Relaxed point defects in Ba3Sr6Mg6Cu6P8As4 (C2/m)

Each is one defect in a periodic cell, named by the atoms that it adds and removes. Nearby atoms may have rearranged, and its site needn't be the most stable one. Unless it was free, the lattice is the bulk crystal's, which may come from another functional.

Cu in place of one Sr atom (As12Ba9Cu19Mg18P24Sr17, charge -1), relaxed in r2SCAN:
99
Lattice="-11.0586 -6.3884 -0.0041 -11.0586 6.3884 -0.0041 -0.0059 0 -16.1993" pbc="T T T"
Mg -9.885 -4.295 -15.303
Mg -6.119 -2.065 -15.278
Mg -17.205 -0.062 -15.309
Mg -9.872 -0.006 -15.263
Mg -13.513 2.098 -15.257
Mg -9.807 4.3 -15.259
Mg -13.497 -2.081 -15.237
Mg -2.496 -0.008 -15.235
Mg -6.134 2.082 -15.232
As -8.61 -2.187 -14.469
P -19.611 0.032 -14.543
P -12.271 0.005 -14.454
P -4.891 -0.004 -14.464
As -16.037 2.149 -14.47
As -12.32 -4.237 -14.427
As -15.984 -2.166 -14.429
As -8.613 2.145 -14.408
As -12.302 4.244 -14.407
Cu -18.486 2.049 -14.208
Sr -11.011 -2.154 -12.361
Sr -3.751 -2.139 -12.362
Sr -18.428 -2.031 -12.37
Ba -7.332 -0.103 -12.354
Ba -14.815 0.034 -12.356
Ba -21.987 0.064 -12.369
Sr -11.063 2.115 -12.392
Sr -3.694 2.107 -12.363
P -13.486 -2.168 -10.258
Cu -12.238 -0.005 -10.264
P -9.863 -0.006 -10.267
P -2.478 -0.002 -10.263
P -13.479 2.173 -10.272
Cu -8.602 2.166 -10.278
P -6.109 2.164 -10.251
Cu -12.293 4.232 -10.28
P -9.791 4.215 -10.264
Cu -12.285 -4.218 -10.226
Cu -15.997 -2.155 -10.223
Cu -8.56 -2.245 -10.248
Cu -4.858 -0.018 -10.206
Cu -19.567 0.092 -10.233
Cu -16.075 2.162 -10.246
P -9.829 -4.213 -10.129
P -6.089 -2.142 -10.12
P -17.224 -0.028 -10.131
Sr -14.749 -4.253 -8.109
Sr -7.373 -4.251 -8.119
Sr -18.443 -2.115 -8.115
Sr -11.046 -2.133 -8.107
Ba -14.74 0.021 -8.108
Ba -7.393 0.001 -8.106
Sr -11.056 2.138 -8.127
Sr -14.752 4.243 -8.11
Ba -11.051 6.375 -8.105
Cu -17.256 0.006 -5.956
Cu -9.889 0.01 -5.952
Cu -2.52 0.004 -5.955
P -12.331 -4.214 -5.948
Cu -9.825 -4.222 -5.944
P -16.01 -2.168 -5.947
Cu -13.513 -2.166 -5.948
P -8.644 -2.163 -5.925
Cu -6.143 -2.161 -5.942
P -19.631 0.001 -5.924
P -12.253 0.008 -5.944
P -4.888 0.011 -5.938
P -16.007 2.179 -5.929
Cu -13.508 2.17 -5.943
P -8.645 2.182 -5.947
Cu -6.141 2.174 -5.947
P -12.328 4.215 -5.948
Cu -9.829 4.223 -5.941
Sr -18.425 -2.113 -3.813
Sr -11.056 -2.11 -3.813
Sr -3.688 -2.109 -3.806
Ba -14.77 0.003 -3.83
Ba -7.404 0.011 -3.825
Ba -0.041 -0.001 -3.824
Sr -18.428 2.114 -3.824
Sr -11.055 2.113 -3.803
Sr -3.687 2.11 -3.806
As -9.831 -4.236 -1.8
As -13.498 -2.146 -1.768
As -6.128 -2.145 -1.791
P -17.22 -0.017 -1.762
As -6.131 2.146 -1.763
As -13.499 2.156 -1.767
As -9.816 4.233 -1.769
P -9.861 0.006 -1.727
P -2.486 -0.004 -1.721
Mg -12.327 -4.299 -0.956
Mg -15.981 -2.113 -0.959
Mg -8.621 -2.097 -0.966
Mg -19.617 0.009 -0.972
Mg -16.003 2.089 -0.967
Mg -12.255 0.005 -0.93
Mg -4.876 0.003 -0.94
Mg -8.618 2.09 -0.933
Mg -12.304 4.3 -0.932

Cu in place of one Mg atom (As12Ba9Cu19Mg17P24Sr18, charge -1), relaxed in r2SCAN:
99
Lattice="-11.0586 -6.3884 -0.0041 -11.0586 6.3884 -0.0041 -0.0059 0 -16.1993" pbc="T T T"
Mg -9.799 -4.32 -15.255
Mg -13.538 -2.091 -15.26
Mg -6.118 -2.118 -15.259
Mg -9.871 0 -15.267
Mg -2.498 -0.001 -15.264
Mg -13.537 2.088 -15.262
Mg -6.118 2.117 -15.257
Mg -9.799 4.318 -15.255
Cu -17.293 -0.001 -14.841
P -19.577 -0.001 -14.463
P -12.267 -0.001 -14.476
P -4.892 -0.002 -14.475
As -12.309 -4.237 -14.435
As -16.031 -2.098 -14.438
As -8.621 -2.15 -14.432
As -16.031 2.098 -14.437
As -8.622 2.148 -14.431
As -12.309 4.234 -14.434
Sr -18.427 -2.088 -12.444
Sr -11.067 -2.116 -12.419
Sr -3.701 -2.128 -12.424
Ba -22.064 -0.002 -12.415
Ba -14.734 -0.012 -12.412
Ba -7.342 0 -12.398
Sr -18.432 2.082 -12.443
Sr -11.063 2.11 -12.418
Sr -3.704 2.129 -12.424
Cu -12.295 -4.23 -10.27
P -9.794 -4.224 -10.253
Cu -15.983 -2.167 -10.263
P -13.478 -2.179 -10.253
Cu -8.601 -2.182 -10.265
P -6.109 -2.179 -10.252
Cu -19.601 -0.003 -10.255
Cu -12.232 -0.006 -10.257
P -9.86 -0.006 -10.264
Cu -4.856 -0.006 -10.255
P -2.49 -0.006 -10.266
Cu -15.981 2.159 -10.266
P -13.477 2.167 -10.256
Cu -8.598 2.176 -10.266
P -6.108 2.167 -10.253
Cu -12.295 4.222 -10.27
P -9.793 4.213 -10.253
P -17.232 -0.006 -10.236
Sr -14.744 -4.258 -8.114
Sr -18.428 -2.13 -8.11
Sr -11.056 -2.136 -8.112
Ba -14.742 -0.004 -8.112
Ba -7.371 0.001 -8.11
Ba -0.006 -0.001 -8.11
Sr -18.428 2.125 -8.111
Sr -11.053 2.132 -8.113
Sr -14.744 4.256 -8.113
P -12.321 -4.219 -5.953
Cu -9.829 -4.221 -5.952
P -16.003 -2.179 -5.988
Cu -13.504 -2.176 -5.956
P -8.64 -2.164 -5.959
P -19.637 0.002 -5.993
Cu -17.254 0 -5.971
P -12.24 0.003 -5.972
Cu -9.876 0 -5.959
P -16.003 2.184 -5.99
Cu -13.502 2.177 -5.958
P -8.639 2.169 -5.961
P -12.322 4.224 -5.95
Cu -9.83 4.222 -5.951
Cu -6.134 -2.16 -5.948
P -4.88 0.003 -5.949
Cu -2.51 0.001 -5.948
Cu -6.132 2.161 -5.949
Sr -18.429 -2.112 -3.822
Sr -11.057 -2.117 -3.783
Sr -3.691 -2.127 -3.773
Ba -14.755 0.002 -3.843
Ba -7.39 0.006 -3.802
Ba -0.009 0.004 -3.792
Sr -18.43 2.109 -3.823
Sr -11.054 2.115 -3.783
Sr -3.692 2.126 -3.773
P -17.246 0 -2.01
As -9.801 -4.253 -1.755
As -6.125 -2.175 -1.762
As -13.529 -2.142 -1.76
As -13.53 2.142 -1.761
As -6.125 2.174 -1.761
As -9.801 4.253 -1.754
P -9.857 -0.001 -1.737
P -2.484 -0.001 -1.731
Mg -12.303 -4.285 -0.946
Mg -8.617 -2.098 -0.947
Mg -16.093 -1.945 -0.906
Mg -19.457 0 -0.88
Mg -12.259 -0.001 -0.943
Mg -4.891 0 -0.94
Mg -16.093 1.944 -0.905
Mg -8.617 2.096 -0.947
Mg -12.303 4.283 -0.946

One interstitial Cu atom (As32Ba24Cu49Mg48P64Sr48, charge +1), relaxed in r2SCAN:
265
Lattice="-14.7448 -12.7767 -0.0054 14.7448 -12.7767 0.0054 0.0059 -12.7767 16.1993" pbc="T T T"
Mg 1.268 -23.497 0.914
Mg -2.422 -21.268 0.948
Mg 4.93 -21.238 0.945
Mg -6.162 -19.174 0.938
Mg 1.191 -19.18 0.945
Mg -9.737 -17.178 0.91
Mg -2.448 -17.071 0.95
Mg -6.141 -14.867 0.913
Mg -2.501 -12.781 0.943
Mg 4.876 -12.778 0.946
Mg 12.237 -12.761 0.941
Mg -9.791 -12.628 0.889
Mg -6.099 -10.678 0.94
Mg -2.423 -8.472 0.948
Mg 4.929 -8.494 0.947
Mg -6.182 -6.391 0.94
Mg 1.204 -6.374 0.908
Mg -2.454 -4.311 0.942
Mg 1.076 -2.107 0.9
Mg 4.931 -17.07 0.951
Mg 1.246 -14.871 0.951
Mg 8.618 -14.869 0.951
Mg 1.246 -10.677 0.951
Mg 8.618 -10.684 0.952
Cu -11.083 -14.872 1.126
P -8.552 -19.203 1.74
P -1.206 -19.167 1.73
P 6.168 -19.16 1.734
P -12.216 -12.875 1.69
P -4.909 -12.789 1.726
P 2.48 -12.772 1.732
P 9.85 -12.775 1.734
P -1.177 -6.372 1.73
As -1.213 -23.421 1.767
As 2.443 -21.352 1.772
As -4.915 -21.324 1.769
As -4.956 -17.003 1.772
As 2.438 -17.024 1.772
As 9.808 -17.018 1.776
As -8.689 -14.917 1.754
As -1.249 -14.929 1.773
As 6.127 -14.926 1.774
As 13.44 -14.928 1.79
As -8.582 -10.576 1.78
As -1.247 -10.627 1.771
As 6.127 -10.628 1.774
As -4.916 -8.532 1.769
As 2.441 -8.515 1.771
As 2.482 -4.177 1.756
Ba 0.029 -25.567 3.837
Sr -3.689 -23.449 3.798
Sr 3.7 -23.43 3.83
Sr -7.367 -21.295 3.804
Sr -0.003 -21.281 3.8
Sr 7.378 -21.255 3.813
Ba -3.657 -19.166 3.819
Ba 3.714 -19.171 3.822
Sr -7.375 -17.075 3.824
Sr -0.008 -17.056 3.799
Sr 7.361 -17.05 3.802
Sr -3.693 -14.889 3.799
Sr 3.677 -14.888 3.799
Sr 11.026 -14.89 3.816
Ba -7.344 -12.767 3.835
Ba 0.029 -12.778 3.82
Ba 7.398 -12.78 3.824
Sr -3.69 -10.664 3.8
Sr 3.678 -10.669 3.801
Sr -0.007 -8.5 3.8
Ba -3.652 -6.383 3.822
Ba 3.723 -6.391 3.841
Sr -0.025 -4.271 3.824
Sr -11.056 -14.902 4.054
P -2.498 -25.557 5.946
Cu -1.244 -23.394 5.942
P -9.8 -21.342 5.95
Cu -4.927 -21.334 5.942
P -2.425 -21.345 5.949
Cu 2.439 -21.328 5.949
Cu 9.816 -21.327 5.949
P -6.184 -19.171 5.948
P 1.187 -19.168 5.949
Cu -4.928 -17.005 5.944
Cu 2.44 -17.003 5.942
Cu -1.247 -14.943 5.942
Cu 6.122 -14.942 5.946
P -2.501 -12.778 5.947
P -6.113 -10.6 5.949
Cu -1.245 -10.613 5.942
Cu 6.126 -10.617 5.946
Cu 2.439 -8.555 5.945
P 1.185 -6.39 5.948
Cu -1.26 -27.715 5.956
P 1.244 -27.733 5.986
Cu -4.867 -25.553 5.956
Cu 2.5 -25.525 5.994
P 4.881 -25.541 5.982
P -6.111 -23.382 5.953
P 1.26 -23.38 5.953
Cu 6.139 -23.378 5.957
P 4.947 -21.338 5.958
Cu -8.547 -19.183 5.968
Cu -1.179 -19.169 5.951
Cu 6.193 -19.158 5.959
P 8.561 -19.162 5.954
Cu -12.327 -17.025 5.982
P -9.79 -17.004 5.982
P -2.429 -16.993 5.952
P 4.943 -16.992 5.955
Cu 9.809 -17.003 5.951
P 12.315 -16.99 5.962
P -6.113 -14.954 5.95
P 1.257 -14.954 5.953
P 8.627 -14.953 5.962
Cu -8.584 -14.949 5.983
Cu -4.864 -12.775 5.954
Cu 2.506 -12.778 5.954
P 4.872 -12.778 5.952
P 1.258 -10.602 5.953
P -2.427 -8.563 5.953
Cu -1.182 -6.391 5.96
Sr -0.009 -29.811 8.122
Sr -3.688 -27.687 8.106
Sr 3.689 -27.687 8.145
Ba -0.005 -25.549 8.119
Ba 7.386 -25.547 8.121
Sr -3.681 -23.42 8.101
Sr 3.694 -23.409 8.121
Sr -7.365 -21.305 8.103
Sr 0.002 -21.297 8.103
Sr 7.38 -21.293 8.109
Ba -11.056 -19.176 8.114
Ba -3.679 -19.168 8.1
Ba 3.69 -19.162 8.104
Ba 11.062 -19.165 8.11
Sr -7.359 -17.041 8.118
Sr 0.004 -17.032 8.098
Sr 7.376 -17.03 8.105
Sr -3.68 -14.912 8.101
Sr 3.688 -14.911 8.1
Ba 0.004 -12.778 8.099
Ba 7.375 -12.778 8.104
Sr -3.68 -10.642 8.101
Sr 3.689 -10.646 8.102
Sr 0.001 -8.525 8.104
P -8.621 -23.376 10.243
P -12.311 -21.341 10.247
P -4.935 -21.339 10.247
Cu -6.183 -19.167 10.248
Cu 1.187 -19.166 10.247
P -4.936 -16.991 10.247
P -1.252 -14.953 10.246
Cu -2.501 -12.776 10.245
Cu 4.874 -12.774 10.249
P -1.251 -10.601 10.248
P -1.18 -31.943 10.257
Cu 1.184 -31.943 10.254
Cu -2.436 -29.776 10.264
P 2.432 -29.767 10.254
Cu -6.119 -27.717 10.257
P -1.253 -27.728 10.256
Cu 1.247 -27.718 10.269
P 6.123 -27.727 10.255
P -4.864 -25.552 10.251
Cu -2.5 -25.552 10.253
P 2.505 -25.551 10.259
Cu 4.874 -25.549 10.257
Cu -6.114 -23.387 10.254
P -1.25 -23.376 10.253
Cu 1.252 -23.386 10.264
P 6.123 -23.376 10.255
Cu 8.629 -23.386 10.265
Cu -9.804 -21.329 10.257
Cu -2.433 -21.328 10.258
P 2.435 -21.338 10.251
Cu 4.941 -21.327 10.263
P 9.81 -21.338 10.253
Cu 12.312 -21.329 10.265
P -8.55 -19.166 10.255
P -1.179 -19.166 10.253
P 6.196 -19.165 10.256
Cu 8.563 -19.166 10.252
Cu -9.803 -17.001 10.261
Cu -2.435 -17.002 10.255
P 2.435 -16.989 10.252
Cu 4.942 -17.001 10.258
P 9.809 -16.99 10.257
P 6.122 -14.951 10.255
Cu -6.12 -14.942 10.261
Cu 1.25 -14.941 10.257
P -4.864 -12.776 10.255
P 2.507 -12.776 10.257
Cu 1.253 -10.612 10.258
Sr 0.015 -34.053 12.403
Ba -3.703 -31.945 12.382
Ba 3.662 -31.937 12.384
Sr 0.013 -29.831 12.411
Sr -3.67 -27.665 12.403
Sr 3.699 -27.663 12.414
Ba -0.022 -25.553 12.389
Ba 7.349 -25.553 12.388
Ba -7.383 -25.546 12.363
Sr -11.041 -23.43 12.385
Sr -3.663 -23.438 12.4
Sr 3.699 -23.448 12.408
Sr 11.069 -23.439 12.406
Sr -7.355 -21.269 12.395
Sr 0.013 -21.279 12.401
Sr 7.392 -21.282 12.402
Ba -3.71 -19.169 12.378
Ba 3.668 -19.17 12.371
Sr -7.36 -17.053 12.405
Sr 0.003 -17.06 12.386
Sr 7.394 -17.058 12.393
Sr -3.682 -14.889 12.394
Sr 3.7 -14.891 12.377
Ba -0.031 -12.775 12.366
As -2.426 -34.097 14.433
As -2.441 -29.791 14.437
As 4.934 -29.788 14.436
As -6.134 -27.704 14.426
As 1.248 -27.706 14.439
As 8.621 -27.705 14.437
As -13.483 -23.422 14.422
As -6.103 -23.397 14.424
As 1.249 -23.4 14.437
As 8.621 -23.401 14.436
As -9.811 -21.302 14.425
As -2.426 -21.311 14.434
As 4.934 -21.324 14.431
As -2.446 -17.022 14.428
As 4.953 -17.028 14.426
As 1.221 -14.937 14.416
P 1.209 -31.949 14.48
P -2.479 -25.554 14.476
P 4.893 -25.554 14.477
P -9.832 -25.522 14.454
P 12.257 -25.544 14.472
P -6.164 -19.167 14.471
P 1.217 -19.154 14.47
P 8.594 -19.171 14.476
Mg -1.233 -36.243 15.25
Mg -8.633 -27.633 15.22
Mg -12.232 -25.586 15.215
Mg -8.578 -23.411 15.225
Mg 6.209 -19.204 15.245
Mg 2.46 -17.06 15.222
Mg -1.298 -14.866 15.23
Mg 2.444 -34.042 15.252
Mg -1.188 -31.941 15.264
Mg 6.188 -31.931 15.264
Mg -4.932 -29.85 15.25
Mg 2.442 -29.854 15.261
Mg -1.243 -27.646 15.259
Mg 6.129 -27.644 15.26
Mg -4.873 -25.556 15.254
Mg 2.498 -25.553 15.266
Mg 9.862 -25.553 15.264
Mg -1.243 -23.463 15.259
Mg 6.132 -23.468 15.259
Mg 2.444 -21.256 15.252
Mg 9.829 -21.266 15.26
Mg -4.915 -21.247 15.254
Mg -1.181 -19.16 15.254
Mg -4.938 -17.075 15.254
